Relaxed point defects in Ag2HgGeSeS3 (Cm)

Each is one defect in a periodic cell, named by the atoms that it adds and removes. Nearby atoms may have rearranged, and its site needn't be the most stable one. Unless it was free, the lattice is the bulk crystal's, which may come from another functional.

Ni in place of one Ag atom (Ag11Ge6Hg6NiS18Se6, atomic moments summing to 1 μB), relaxed in r2SCAN:
48
Lattice="-8.0714 3.9876 5.8856 8.1866 -3.9876 5.8983 8.129 7.9752 0.0064" pbc="T T T"
S 1.846 2.146 1.326
S 6.178 6.2 1.449
Hg 1.948 -0.019 2.823
Ge 1.903 3.942 2.78
Ge 6.146 7.992 2.798
Hg 5.978 4.02 2.874
S 0.132 3.999 4.138
S 4.298 8.001 4.068
S 4.204 0.005 4.162
S 8.293 3.97 4.155
Se 3.752 3.96 4.304
Se -4.263 3.939 4.368
Se 11.931 4.022 4.426
Se -0.238 7.968 4.375
Se 7.922 7.97 4.375
Se 7.839 -0.129 4.501
Ag 4.236 6.177 5.843
Ag 0.166 10.168 5.835
Ni 8.211 -2.114 5.93
Ag 4.179 1.832 5.895
Ag 12.355 1.799 5.882
Ag 8.286 2.132 5.853
Ag 0.155 2.194 5.895
Ag 0.148 5.78 5.93
Ag 8.274 5.77 5.916
Ag 4.247 9.708 5.91
Ag 4.239 -1.757 5.984
Ag -3.985 6.08 5.964
S 6.38 -2.174 7.253
S 10.264 1.757 7.348
S 6.199 2.249 7.345
S 2.135 1.815 7.42
S -1.912 2.188 7.404
S -1.934 5.762 7.398
S 6.198 5.812 7.418
S 2.167 6.157 7.399
S 10.247 6.231 7.421
S 2.149 9.712 7.352
Hg 6.037 0.018 8.702
Ge 2.045 0.047 8.801
Ge -2.028 3.972 8.772
Ge 6.102 3.997 8.756
Hg 10.118 3.966 8.753
Ge 2.054 7.959 8.753
Hg 1.949 4.01 8.866
Hg 6.114 7.989 8.889
S 4.307 3.936 10.088
S 0.293 0.202 10.246

Ni in place of one Ag atom (Ag11Ge6Hg6NiS18Se6, charge +2, atomic moments summing to 1 μB), loosely relaxed in r2SCAN:
48
Lattice="-8.0714 3.9876 5.8856 8.1866 -3.9876 5.8983 8.129 7.9752 0.0064" pbc="T T T"
S 1.838 2.203 1.304
S 6.171 6.174 1.459
Hg 1.958 -0.031 2.83
Ge 1.901 3.977 2.787
Ge 6.149 7.978 2.799
Hg 5.997 3.994 2.912
S 4.319 8.001 4.091
S 4.206 0.009 4.18
S 0.138 4.006 4.157
S 8.303 3.961 4.168
Se 3.75 3.965 4.3
Se -4.254 3.951 4.378
Se 11.911 4.024 4.436
Se -0.219 7.969 4.38
Se 7.938 7.981 4.366
Se 7.913 -0.106 4.514
Ag 0.134 10.186 5.833
Ni 8.186 -2.193 5.854
Ag 4.189 1.85 5.903
Ag 12.34 1.818 5.91
Ag 0.161 2.19 5.899
Ag 8.281 2.166 5.9
Ag 0.137 5.78 5.946
Ag 8.272 5.781 5.908
Ag 4.225 6.167 5.858
Ag 4.239 9.725 5.921
Ag 4.235 -1.758 5.978
Ag -3.954 6.066 6
S 6.356 -2.162 7.273
S 6.194 2.248 7.35
S 2.133 9.721 7.335
S 2.137 1.831 7.395
S 10.262 1.796 7.358
S -1.905 2.16 7.394
S -1.906 5.714 7.448
S 6.202 5.805 7.401
S 2.161 6.15 7.399
S 10.244 6.231 7.412
Hg 6.056 0.048 8.75
Ge 2.049 7.961 8.743
Ge 2.102 0.054 8.76
Ge -2.029 3.91 8.795
Ge 6.121 4.002 8.764
Hg 10.147 3.998 8.798
Hg 6.014 7.952 8.836
Hg 2.042 4.012 8.869
S 4.347 3.938 10.128
S 0.28 0.157 10.154

Co in place of one Ag atom (Ag11CoGe6Hg6S18Se6, charge +2, atomic moments summing to 2 μB), loosely relaxed in r2SCAN:
48
Lattice="-8.0714 3.9876 5.8856 8.1866 -3.9876 5.8983 8.129 7.9752 0.0064" pbc="T T T"
S 1.886 2.165 1.31
S 6.175 6.15 1.452
Hg 1.952 -0.077 2.843
Ge 1.909 3.968 2.765
Ge 6.137 7.954 2.788
Hg 5.975 3.976 2.902
S 0.137 3.989 4.13
S 4.31 7.987 4.083
S 4.203 0.003 4.179
S 8.285 3.981 4.16
Se 3.737 3.961 4.297
Se -4.241 3.924 4.363
Se 11.887 4.027 4.444
Se -0.225 7.947 4.372
Se 7.926 7.99 4.357
Se 7.909 -0.035 4.451
Ag 0.146 10.148 5.836
Co 8.192 -2.048 5.854
Ag 4.175 1.843 5.901
Ag 12.348 1.818 5.907
Ag 0.165 2.196 5.9
Ag 8.289 2.197 5.902
Ag 0.134 5.767 5.932
Ag 8.263 5.798 5.903
Ag 4.224 6.167 5.858
Ag 4.248 9.695 5.926
Ag 4.196 -1.753 5.993
Ag -3.942 6.041 5.963
S 6.329 -2.221 7.232
S 6.19 2.259 7.327
S 2.141 9.707 7.325
S 2.13 1.827 7.409
S 10.265 1.796 7.351
S -1.9 2.155 7.401
S -1.91 5.719 7.43
S 6.2 5.819 7.41
S 2.152 6.153 7.389
S 10.208 6.253 7.438
Hg 6.069 0.065 8.726
Ge 2.033 7.956 8.743
Ge 2.064 0.066 8.804
Ge -2.043 3.925 8.778
Hg 2.07 4.015 8.842
Ge 6.118 4.004 8.758
Hg 10.143 4.004 8.796
Hg 5.987 7.964 8.845
S 4.348 3.937 10.128
S 0.271 0.178 10.238

Co in place of one Ag atom (Ag11CoGe6Hg6S18Se6, charge +4, atomic moments summing to 2 μB), loosely relaxed in r2SCAN:
48
Lattice="-8.0714 3.9876 5.8856 8.1866 -3.9876 5.8983 8.129 7.9752 0.0064" pbc="T T T"
S 1.885 2.156 1.332
S 6.161 6.131 1.448
Ge 1.942 3.952 2.743
Ge 6.164 7.981 2.74
Hg 1.993 -0.067 2.863
Hg 6.013 3.955 2.9
S 0.17 3.97 4.146
S 4.345 7.973 4.087
S 4.231 0.003 4.193
S 8.319 4.016 4.168
Se 3.772 3.971 4.298
Se 7.947 7.984 4.345
Se -4.224 3.932 4.365
Se 11.919 4.015 4.448
Se -0.209 7.949 4.368
Se 7.924 -0.062 4.455
Co 8.199 -2.062 5.848
Ag 12.28 1.811 5.938
Ag 4.133 1.854 5.892
Ag 0.134 2.178 5.892
Ag 8.216 2.202 5.885
Ag 0.086 5.776 5.897
Ag 8.216 5.806 5.91
Ag -3.976 6.054 5.945
Ag 4.159 6.177 5.855
Ag 4.238 9.687 5.901
Ag 0.146 10.127 5.872
Ag 4.157 -1.756 5.979
S 6.323 -2.182 7.214
S 6.16 2.238 7.329
S 2.161 9.735 7.331
S 2.117 1.842 7.417
S 10.212 1.818 7.35
S -1.91 2.137 7.411
S -1.931 5.719 7.412
S 6.166 5.835 7.412
S 2.13 6.139 7.378
S 10.189 6.249 7.456
Hg 6.102 0.07 8.748
Ge 6.129 4.002 8.741
Ge 2.065 7.959 8.725
Ge 2.047 0.072 8.812
Ge -1.999 3.928 8.775
Hg 2.113 4.014 8.849
Hg 10.178 4.023 8.801
Hg 6.034 7.958 8.87
S 4.367 3.947 10.145
S 0.274 0.145 10.25

Co in place of one Ag atom (Ag11CoGe6Hg6S18Se6, atomic moments summing to 1.9 μB), loosely relaxed in r2SCAN:
48
Lattice="-8.0714 3.9876 5.8856 8.1866 -3.9876 5.8983 8.129 7.9752 0.0064" pbc="T T T"
S 1.825 2.198 1.259
S 6.183 6.2 1.464
Hg 1.931 0.035 2.758
Ge 1.914 3.954 2.776
Ge 6.121 7.997 2.808
Hg 5.976 4.015 2.895
S 0.136 4.013 4.134
S 4.287 8.001 4.094
S 4.187 0.002 4.157
S 8.292 3.965 4.155
Se 3.755 3.977 4.324
Se -4.287 3.952 4.385
Se 11.916 4.019 4.442
Se -0.227 7.951 4.371
Se 7.928 7.971 4.356
Se 7.874 -0.093 4.517
Ag 0.16 10.144 5.837
Co 8.167 -2.185 5.853
Ag 4.177 1.838 5.885
Ag 12.368 1.796 5.896
Ag 0.16 2.195 5.872
Ag 8.286 2.165 5.89
Ag 0.15 5.767 5.949
Ag 8.293 5.772 5.904
Ag 4.241 6.176 5.863
Ag 4.26 9.719 5.921
Ag 4.247 -1.752 5.969
Ag -3.957 6.094 5.983
S 6.366 -2.185 7.261
S 2.132 1.825 7.412
S 10.278 1.78 7.354
S -1.894 2.177 7.418
S 6.189 2.248 7.353
S -1.91 5.734 7.442
S 6.218 5.807 7.413
S 2.171 6.158 7.409
S 10.255 6.23 7.419
S 2.153 9.715 7.353
Hg 6.028 0.011 8.715
Ge 2.058 0.05 8.78
Ge -2.027 3.941 8.806
Ge 6.107 3.999 8.76
Hg 10.128 3.973 8.754
Ge 2.051 7.963 8.753
Hg 1.96 4.009 8.868
Hg 6.055 7.968 8.865
S 4.318 3.94 10.098
S 0.27 0.132 10.189

Co in place of one Ag atom (Ag11CoGe6Hg6S18Se6, charge -2, atomic moments summing to 1.9 μB), loosely relaxed in r2SCAN:
48
Lattice="-8.0714 3.9876 5.8856 8.1866 -3.9876 5.8983 8.129 7.9752 0.0064" pbc="T T T"
S 1.861 2.168 1.283
S 6.177 6.213 1.486
Hg 1.95 0.054 2.775
Ge 1.941 3.925 2.827
Hg 5.914 3.991 2.806
Ge 6.153 8.059 2.796
S 0.116 4.004 4.135
S 8.265 3.961 4.11
S 4.283 7.942 4.095
S 4.181 0.035 4.151
Se -4.164 3.989 4.39
Se 3.77 4.001 4.38
Se 11.906 3.999 4.441
Se 8.013 7.947 4.4
Se -0.238 7.951 4.381
Se 7.901 -0.089 4.571
Co 8.278 -2.142 5.824
Ag 4.274 9.724 5.834
Ag 4.133 1.836 5.921
Ag 12.369 1.78 5.929
Ag 0.125 2.183 5.867
Ag 8.286 2.24 5.922
Ag 8.272 5.723 5.903
Ag 0.116 5.756 5.933
Ag 4.266 6.187 5.908
Ag 0.16 10.121 5.896
Ag 4.16 -1.741 5.955
Ag -3.961 6.142 5.973
S 6.367 -2.112 7.089
S 10.269 1.736 7.382
S 2.091 1.833 7.443
S -1.924 2.115 7.425
S 6.187 2.242 7.364
S -1.93 5.686 7.425
S 6.224 5.773 7.428
S 2.156 6.243 7.361
S 10.219 6.225 7.425
S 2.191 9.762 7.354
Hg 6.069 -0.097 8.61
Ge 2.045 8 8.749
Ge 2.057 0.046 8.844
Ge -2 3.904 8.812
Hg 1.938 4.049 8.807
Ge 6.106 3.979 8.771
Hg 10.145 3.977 8.75
Hg 6.067 7.952 8.898
S 4.297 3.964 10.07
S 0.184 0.126 10.239

Co in place of one Ag atom (Ag11CoGe6Hg6S18Se6, charge -1, atomic moments summing to 1.2 μB), loosely relaxed in r2SCAN:
48
Lattice="-8.0714 3.9876 5.8856 8.1866 -3.9876 5.8983 8.129 7.9752 0.0064" pbc="T T T"
S 1.87 2.178 1.304
S 6.181 6.196 1.458
Hg 1.961 0.042 2.789
Ge 1.948 3.952 2.81
Ge 6.139 8.016 2.772
Hg 5.964 4.014 2.877
S 0.129 4.01 4.131
S 8.29 3.962 4.149
S 4.303 8.003 4.06
S 4.181 0.012 4.159
Se 7.951 7.962 4.343
Se -4.243 3.966 4.357
Se 3.786 4.007 4.369
Se 11.916 4.02 4.426
Se -0.254 7.953 4.377
Se 7.888 -0.127 4.567
Co 8.293 -2.162 5.853
Ag 4.144 1.832 5.907
Ag 12.353 1.802 5.899
Ag 0.131 2.19 5.863
Ag 8.284 2.177 5.913
Ag 0.129 5.764 5.938
Ag 8.274 5.757 5.908
Ag 4.239 6.22 5.869
Ag 4.271 9.714 5.886
Ag 0.17 10.133 5.868
Ag 4.185 -1.745 5.987
Ag -3.963 6.093 5.972
S 6.381 -2.202 7.15
S 2.174 9.733 7.348
S 10.279 1.774 7.378
S 2.099 1.851 7.436
S -1.91 2.154 7.416
S 6.182 2.216 7.359
S -1.931 5.749 7.428
S 6.201 5.769 7.409
S 2.16 6.186 7.393
S 10.216 6.264 7.439
Hg 6.063 -0.091 8.642
Ge 2.049 7.979 8.748
Ge 2.031 0.073 8.813
Ge -2.011 3.942 8.8
Ge 6.096 3.97 8.755
Hg 10.126 3.981 8.771
Hg 1.96 4.038 8.886
Hg 6.068 7.953 8.861
S 4.305 3.946 10.092
S 0.208 0.133 10.209

Co in place of one Ag atom (Ag11CoGe6Hg6S18Se6, charge +1, atomic moments summing to 2.8 μB), loosely relaxed in r2SCAN:
48
Lattice="-8.0714 3.9876 5.8856 8.1866 -3.9876 5.8983 8.129 7.9752 0.0064" pbc="T T T"
S 1.89 2.175 1.321
S 6.19 6.162 1.456
Hg 1.931 -0.074 2.824
Ge 1.904 3.989 2.774
Ge 6.135 7.946 2.802
Hg 5.961 3.993 2.887
S 0.128 3.99 4.124
S 4.297 7.993 4.073
S 4.193 -0.003 4.168
S 8.273 3.98 4.153
Se 3.732 3.957 4.304
Se -4.251 3.914 4.372
Se -0.228 7.94 4.379
Se 7.92 7.99 4.366
Se 7.893 -0.042 4.463
Se 11.888 4.026 4.458
Ag 4.24 6.174 5.845
Ag 0.149 10.143 5.811
Co 8.194 -2.048 5.864
Ag 4.181 1.835 5.886
Ag 12.38 1.805 5.883
Ag 0.167 2.201 5.895
Ag 8.306 2.2 5.886
Ag 0.154 5.758 5.935
Ag 8.27 5.788 5.899
Ag 4.251 9.679 5.929
Ag 4.199 -1.743 5.996
Ag -3.934 6.04 5.962
S 6.334 -2.226 7.245
S 10.285 1.789 7.344
S 6.195 2.266 7.329
S 2.143 9.699 7.334
S 2.138 1.83 7.42
S -1.893 2.155 7.411
S -1.904 5.719 7.44
S 6.207 5.81 7.422
S 2.166 6.163 7.401
S 10.212 6.261 7.446
Hg 6.055 0.084 8.721
Ge 2.063 0.075 8.809
Ge -2.051 3.923 8.78
Hg 2.047 4.019 8.831
Ge 6.113 3.999 8.766
Hg 10.125 3.99 8.77
Ge 2.034 7.96 8.758
Hg 5.982 7.965 8.841
S 4.335 3.926 10.12
S 0.264 0.185 10.238

Cr in place of one Ag atom (Ag11CrGe6Hg6S18Se6, charge +3, atomic moments summing to 1.8 μB), relaxed in r2SCAN:
48
Lattice="-8.0714 3.9876 5.8856 8.1866 -3.9876 5.8983 8.129 7.9752 0.0064" pbc="T T T"
S 1.868 2.205 1.353
S 6.224 6.109 1.456
Ge 1.901 4.064 2.779
Ge 6.158 7.893 2.777
Hg 5.926 3.945 2.899
Hg 1.957 -0.326 3.001
S 4.313 7.973 4.032
S 0.122 3.97 4.129
S 4.22 0.006 4.215
S 8.222 3.964 4.176
Se 3.717 3.992 4.316
Se -4.253 3.845 4.389
Se -0.192 8.008 4.394
Se 7.918 8.048 4.373
Se 7.971 -0.123 4.453
Se 11.823 4.015 4.482
Ag 8.327 2.142 5.844
Ag 4.207 6.209 5.848
Ag 0.12 10.277 5.775
Cr 8.218 -2.092 5.875
Ag 12.4 1.809 5.909
Ag 4.22 1.889 5.884
Ag 0.17 2.226 5.94
Ag 0.085 5.769 5.898
Ag 8.272 5.836 5.861
Ag 4.252 9.576 5.937
Ag 4.228 -1.76 6.012
Ag -3.992 5.951 5.997
S 6.358 -2.238 7.216
S 10.283 1.836 7.331
S 6.227 2.315 7.323
S 2.124 9.657 7.306
S 2.167 1.841 7.397
S -1.899 2.126 7.407
S 6.21 5.824 7.389
S 2.101 6.164 7.38
S 10.224 6.288 7.415
S -1.935 5.681 7.452
Hg 2.294 4.036 8.734
Hg 5.718 7.934 8.686
Ge 2.107 0.094 8.78
Ge -2.054 3.878 8.786
Ge 6.149 4.043 8.778
Hg 10.13 4.035 8.757
Ge 1.97 7.94 8.768
Hg 6.053 0.34 8.883
S 0.239 0.247 10.168
S 4.399 3.901 10.184

Cr in place of one Ag atom (Ag11CrGe6Hg6S18Se6, charge +1, atomic moments summing to 3.3 μB), relaxed in r2SCAN:
48
Lattice="-8.0714 3.9876 5.8856 8.1866 -3.9876 5.8983 8.129 7.9752 0.0064" pbc="T T T"
S 1.929 2.118 1.432
S 6.204 6.223 1.473
Ge 1.931 3.968 2.814
Hg 1.923 -0.135 2.914
Hg 5.974 4.004 2.857
Ge 6.114 7.977 2.864
S 4.257 7.98 4.095
S 4.209 -0.011 4.172
S 8.269 3.941 4.159
S 0.167 4.008 4.18
Se 3.778 3.978 4.321
Se 7.841 -0.099 4.428
Se -4.284 3.908 4.391
Se 11.905 4.004 4.426
Se -0.238 8.012 4.394
Se 7.896 7.979 4.429
Ag 0.113 10.302 5.78
Cr 8.147 -2.209 5.921
Ag 4.253 1.842 5.868
Ag 12.393 1.804 5.918
Ag 8.317 2.12 5.865
Ag 0.195 2.197 5.916
Ag 8.3 5.749 5.892
Ag 0.145 5.825 5.933
Ag -3.992 6.08 5.922
Ag 4.228 6.183 5.867
Ag 4.201 9.668 5.94
Ag 4.296 -1.795 5.954
S 2.095 9.699 7.342
S 6.301 -2.114 7.419
S 2.201 1.811 7.376
S 10.28 1.759 7.356
S -1.914 2.194 7.355
S 6.23 2.268 7.362
S -1.947 5.749 7.387
S 6.219 5.801 7.389
S 2.158 6.155 7.401
S 10.291 6.2 7.37
Ge 2.127 0.019 8.714
Ge -2.064 3.958 8.738
Hg 5.921 7.988 8.717
Hg 2.007 3.985 8.817
Ge 6.109 4.021 8.769
Hg 10.09 3.971 8.753
Ge 2.021 7.948 8.754
Hg 6.066 0.193 8.862
S 0.296 0.173 10.033
S 4.312 3.961 10.101

Cr in place of one Ag atom (Ag11CrGe6Hg6S18Se6, charge -1, atomic moments summing to 3.3 μB), relaxed in r2SCAN:
48
Lattice="-8.0714 3.9876 5.8856 8.1866 -3.9876 5.8983 8.129 7.9752 0.0064" pbc="T T T"
S 1.887 1.983 1.168
S 6.183 6.197 1.502
Hg 1.849 0.014 2.767
Ge 2.06 3.868 2.817
Ge 6.067 7.975 2.868
Hg 5.991 4.015 2.976
S 4.174 -0.001 4.123
S 4.22 7.975 4.113
S 8.309 3.936 4.195
S 0.19 4.026 4.19
Se 7.856 -0.104 4.425
Se -4.292 3.934 4.361
Se 11.933 3.99 4.427
Se 7.886 7.946 4.41
Se -0.236 8.026 4.395
Se 3.911 4.104 4.505
Cr 8.133 -2.291 5.808
Ag 4.211 1.849 5.815
Ag 4.299 -1.764 5.906
Ag 8.274 2.09 5.934
Ag 0.19 2.19 5.864
Ag 8.294 5.738 5.924
Ag 0.125 5.83 5.907
Ag -3.933 6.101 5.908
Ag 4.227 9.709 5.911
Ag 0.146 10.261 5.88
Ag 12.35 1.788 5.965
Ag 4.215 6.29 5.994
S 10.299 6.248 7.346
S 6.278 -2.19 7.382
S 2.175 1.831 7.377
S 10.272 1.792 7.39
S -1.909 2.24 7.356
S 6.182 2.217 7.394
S -1.936 5.817 7.407
S 6.234 5.783 7.414
S 2.119 6.171 7.414
S 2.138 9.697 7.37
Ge 2.084 0.036 8.724
Ge -2.054 4.009 8.745
Hg 10.066 3.988 8.67
Hg 5.979 8.02 8.744
Hg 2.001 3.987 8.827
Ge 6.117 3.992 8.773
Ge 2.041 7.956 8.774
Hg 6.138 0.06 8.875
S 0.214 0.047 10.004
S 4.31 3.983 10.098

Cr in place of one Ag atom (Ag11CrGe6Hg6S18Se6, atomic moments summing to 3.9 μB), relaxed in r2SCAN:
48
Lattice="-8.0714 3.9876 5.8856 8.1866 -3.9876 5.8983 8.129 7.9752 0.0064" pbc="T T T"
S 2.009 2.204 1.439
S 6.171 6.189 1.494
Ge 1.968 4 2.841
Hg 1.881 -0.005 2.867
Hg 5.968 3.987 2.885
Ge 6.064 7.971 2.859
S 4.211 -0.01 4.137
S 4.226 7.973 4.124
S 0.159 4 4.157
S 8.279 3.951 4.166
Se 7.888 -0.101 4.426
Se -4.317 3.936 4.385
Se 3.795 3.988 4.382
Se 11.915 4.005 4.415
Se -0.253 8.019 4.392
Se 7.867 7.967 4.415
Cr 8.28 -2.214 5.907
Ag 4.287 -1.768 5.928
Ag 4.236 1.794 5.871
Ag 12.374 1.807 5.909
Ag 8.287 2.111 5.883
Ag 0.199 2.191 5.895
Ag 0.136 5.821 5.893
Ag 8.306 5.754 5.902
Ag -3.941 6.11 5.892
Ag 4.228 6.196 5.904
Ag 4.218 9.703 5.93
Ag 0.155 10.261 5.877
S 6.302 -2.208 7.356
S 2.179 1.803 7.386
S 10.28 1.794 7.373
S -1.904 2.204 7.362
S 6.214 2.216 7.379
S -1.927 5.765 7.386
S 6.221 5.773 7.384
S 2.14 6.188 7.38
S 10.289 6.213 7.373
S 2.129 9.74 7.376
Ge 2.046 0.018 8.746
Ge -2.024 3.974 8.749
Hg 5.977 7.981 8.75
Hg 6.04 0.021 8.782
Hg 1.995 4.005 8.792
Ge 6.107 3.992 8.757
Hg 10.079 4.002 8.753
Ge 2.026 7.967 8.754
S 0.207 0.101 10.057
S 4.299 3.976 10.073

Cr in place of one Ag atom (Ag11CrGe6Hg6S18Se6, charge +2, atomic moments summing to 2.6 μB), relaxed in r2SCAN:
48
Lattice="-8.0714 3.9876 5.8856 8.1866 -3.9876 5.8983 8.129 7.9752 0.0064" pbc="T T T"
S 1.852 2.187 1.401
S 6.215 6.192 1.467
Ge 1.903 4.028 2.822
Ge 6.135 7.956 2.84
Hg 1.938 -0.168 2.924
Hg 5.951 4.001 2.876
S 4.281 7.984 4.078
S 4.23 -0.019 4.185
S 8.239 3.939 4.167
S 0.137 4.027 4.182
Se 3.749 3.964 4.323
Se -4.302 3.897 4.385
Se 11.862 4.021 4.448
Se -0.215 8.039 4.408
Se 7.913 8 4.415
Se 7.941 -0.124 4.468
Cr 8.189 -2.217 5.844
Ag 4.219 6.173 5.845
Ag 0.108 10.352 5.766
Ag 4.271 1.841 5.873
Ag 12.402 1.816 5.902
Ag 0.191 2.213 5.912
Ag 8.336 2.15 5.877
Ag 0.12 5.821 5.946
Ag 8.282 5.777 5.885
Ag 4.213 9.644 5.938
Ag 4.299 -1.769 5.989
Ag -4.013 6.004 6.001
S 2.093 9.696 7.327
S 6.348 -2.15 7.356
S 2.197 1.839 7.361
S 10.298 1.799 7.357
S -1.902 2.149 7.365
S 6.239 2.263 7.367
S -1.942 5.707 7.437
S 6.205 5.78 7.381
S 2.145 6.166 7.398
S 10.275 6.231 7.372
Ge 2.123 0.058 8.699
Hg 5.793 7.935 8.673
Ge -2.041 3.891 8.76
Hg 2.139 4.01 8.8
Ge 6.126 4.011 8.783
Hg 10.103 4.001 8.763
Ge 1.992 7.954 8.761
Hg 6.048 0.183 8.85
S 0.229 0.19 10.008
S 4.357 3.917 10.156

Mn in place of one Ag atom (Ag11Ge6Hg6MnS18Se6, charge +4, atomic moments summing to 3.8 μB), loosely relaxed in r2SCAN:
48
Lattice="-8.0714 3.9876 5.8856 8.1866 -3.9876 5.8983 8.129 7.9752 0.0064" pbc="T T T"
S 1.99 2.172 1.413
S 6.145 6.152 1.46
Ge 1.961 3.986 2.803
Ge 6.105 7.953 2.809
Hg 1.957 -0.084 2.906
Hg 6.002 3.964 2.905
S 4.293 7.967 4.132
S 4.239 0.006 4.182
S 0.176 3.986 4.169
S 8.306 3.99 4.174
Se 3.789 3.987 4.347
Se 7.912 -0.009 4.404
Se -4.262 3.941 4.379
Se 11.914 4.005 4.427
Se -0.234 7.969 4.384
Se 7.908 7.979 4.386
Mn 8.223 -2.131 5.871
Ag 4.206 -1.776 5.934
Ag 4.18 1.832 5.892
Ag 12.3 1.806 5.921
Ag 0.159 2.186 5.895
Ag 8.269 2.193 5.902
Ag 0.113 5.788 5.902
Ag 8.248 5.787 5.904
Ag -3.929 6.099 5.911
Ag 4.181 6.175 5.887
Ag 4.215 9.707 5.912
Ag 0.122 10.172 5.878
S 6.26 -2.191 7.327
S 6.19 2.235 7.336
S 2.133 9.74 7.335
S 2.137 1.813 7.384
S 10.246 1.811 7.368
S -1.916 2.164 7.371
S -1.921 5.75 7.397
S 6.189 5.81 7.382
S 2.126 6.16 7.373
S 10.239 6.207 7.399
Ge 2.079 0.025 8.749
Ge -2.023 3.948 8.736
Ge 6.124 4.004 8.739
Ge 2.041 7.964 8.729
Hg 6.084 0.095 8.792
Hg 2.073 4.004 8.806
Hg 10.133 4.015 8.807
Hg 5.983 7.968 8.791
S 0.257 0.074 10.119
S 4.341 3.967 10.111

Mn in place of one Ag atom (Ag11Ge6Hg6MnS18Se6, charge +2, atomic moments summing to 3.8 μB), loosely relaxed in r2SCAN:
48
Lattice="-8.0714 3.9876 5.8856 8.1866 -3.9876 5.8983 8.129 7.9752 0.0064" pbc="T T T"
S 1.97 2.177 1.421
S 6.175 6.17 1.461
Ge 1.947 3.997 2.815
Ge 6.103 7.953 2.822
Hg 1.941 -0.117 2.916
Hg 5.973 3.981 2.891
S 4.276 7.97 4.105
S 4.227 0.003 4.17
S 0.159 4 4.158
S 8.277 3.976 4.16
Se 3.772 3.979 4.339
Se 7.909 -0.017 4.402
Se -4.282 3.917 4.371
Se 11.888 4.018 4.431
Se -0.23 7.973 4.376
Se 7.898 7.992 4.389
Ag 0.145 10.192 5.846
Mn 8.227 -2.131 5.873
Ag 4.203 1.834 5.899
Ag 12.36 1.814 5.908
Ag 0.175 2.2 5.911
Ag 8.299 2.183 5.907
Ag 0.127 5.797 5.931
Ag 8.268 5.791 5.896
Ag -3.957 6.048 5.938
Ag 4.219 6.172 5.877
Ag 4.235 9.685 5.929
Ag 4.23 -1.762 5.961
S 6.273 -2.194 7.332
S 6.203 2.246 7.343
S 2.133 9.722 7.335
S 2.152 1.814 7.387
S 10.275 1.796 7.357
S -1.907 2.17 7.375
S -1.93 5.739 7.401
S 6.202 5.801 7.386
S 2.143 6.168 7.377
S 10.241 6.226 7.39
Ge -2.034 3.944 8.747
Ge 2.021 7.958 8.743
Ge 2.07 0.032 8.752
Hg 6.067 0.115 8.803
Hg 2.083 4.013 8.805
Ge 6.117 4.007 8.756
Hg 10.123 4.006 8.776
Hg 5.928 7.96 8.769
S 0.235 0.098 10.092
S 4.337 3.946 10.115

Mn in place of one Ag atom (Ag11Ge6Hg6MnS18Se6, atomic moments summing to 3.9 μB), loosely relaxed in r2SCAN:
48
Lattice="-8.0714 3.9876 5.8856 8.1866 -3.9876 5.8983 8.129 7.9752 0.0064" pbc="T T T"
S 1.959 2.098 1.334
S 6.193 6.194 1.484
Hg 1.904 -0.068 2.811
Ge 1.969 3.967 2.828
Ge 6.097 7.962 2.85
Hg 5.979 3.991 2.917
S 4.251 7.977 4.091
S 4.187 -0.012 4.151
S 0.143 4.018 4.172
S 8.278 3.953 4.167
Se 7.885 -0.027 4.419
Se -4.279 3.893 4.386
Se 3.822 4.041 4.395
Se 11.891 4.006 4.446
Se -0.229 7.962 4.376
Se 7.911 7.968 4.388
Ag 4.175 1.847 5.832
Ag 0.135 10.174 5.826
Mn 8.215 -2.163 5.871
Ag 4.24 -1.765 5.947
Ag 12.381 1.807 5.924
Ag 0.169 2.193 5.874
Ag 8.285 2.166 5.935
Ag 0.134 5.793 5.949
Ag 8.287 5.758 5.9
Ag -3.931 6.068 5.875
Ag 4.241 6.238 5.917
Ag 4.253 9.661 5.941
S 2.133 9.689 7.339
S 6.277 -2.187 7.357
S 2.152 1.836 7.393
S 10.288 1.786 7.362
S -1.893 2.191 7.388
S 6.17 2.231 7.355
S -1.942 5.77 7.404
S 6.224 5.78 7.405
S 2.151 6.175 7.396
S 10.252 6.26 7.383
Ge -2.058 3.969 8.749
Hg 10.094 3.999 8.691
Ge 2.087 0.055 8.759
Hg 6.081 0.113 8.837
Hg 2.039 4.005 8.8
Ge 6.117 3.99 8.762
Ge 2.028 7.956 8.766
Hg 5.967 7.973 8.798
S 0.233 0.096 10.095
S 4.321 3.972 10.098

Mn in place of one Ag atom (Ag11Ge6Hg6MnS18Se6, charge -2, atomic moments summing to 3.8 μB), loosely relaxed in r2SCAN:
48
Lattice="-8.0714 3.9876 5.8856 8.1866 -3.9876 5.8983 8.129 7.9752 0.0064" pbc="T T T"
S 1.856 1.721 0.905
S 6.214 6.186 1.464
Hg 1.881 0.041 2.734
Ge 6.102 7.973 2.842
Ge 5.978 0.023 2.889
Ge 2.139 3.736 2.862
Hg -1.934 4.032 2.953
Hg 5.911 4.054 2.994
S 4.126 0.02 4.147
S 8.303 3.932 4.15
S 4.227 8.029 4.054
Se -4.232 3.906 4.273
S 0.192 4.044 4.254
Se 7.847 0.013 4.434
Se 11.914 3.945 4.438
Se 7.946 7.936 4.378
Se -0.219 8.02 4.406
Se 3.989 4.224 4.654
Mn 8.035 -2.194 5.682
Ag 4.143 1.899 5.814
Ag 0.167 2.149 5.847
Ag 4.187 -1.788 5.891
Ag 8.236 5.718 5.898
Ag 0.125 5.855 5.947
Ag -3.894 6.052 5.907
Ag 4.278 9.709 5.898
Ag 0.195 10.232 5.882
Ag 8.29 2.227 6.012
Ag 4.234 6.476 6.023
Ag 12.308 1.75 6.058
S 6.233 -2.189 7.302
S 10.238 6.238 7.349
S 2.136 1.841 7.39
S 10.254 1.756 7.441
S -1.91 2.228 7.391
S 6.155 2.235 7.4
S -1.951 5.823 7.442
S 2.138 6.157 7.423
S 2.179 9.681 7.356
S 6.236 5.797 7.452
Ge 2.095 0.031 8.702
Hg 10.076 3.939 8.696
Ge 6.129 3.991 8.8
Ge 2.045 7.948 8.752
Hg 5.934 8.011 8.755
Hg 2.077 3.979 8.915
S 0.201 -0.004 9.954
S 4.342 3.978 10.151
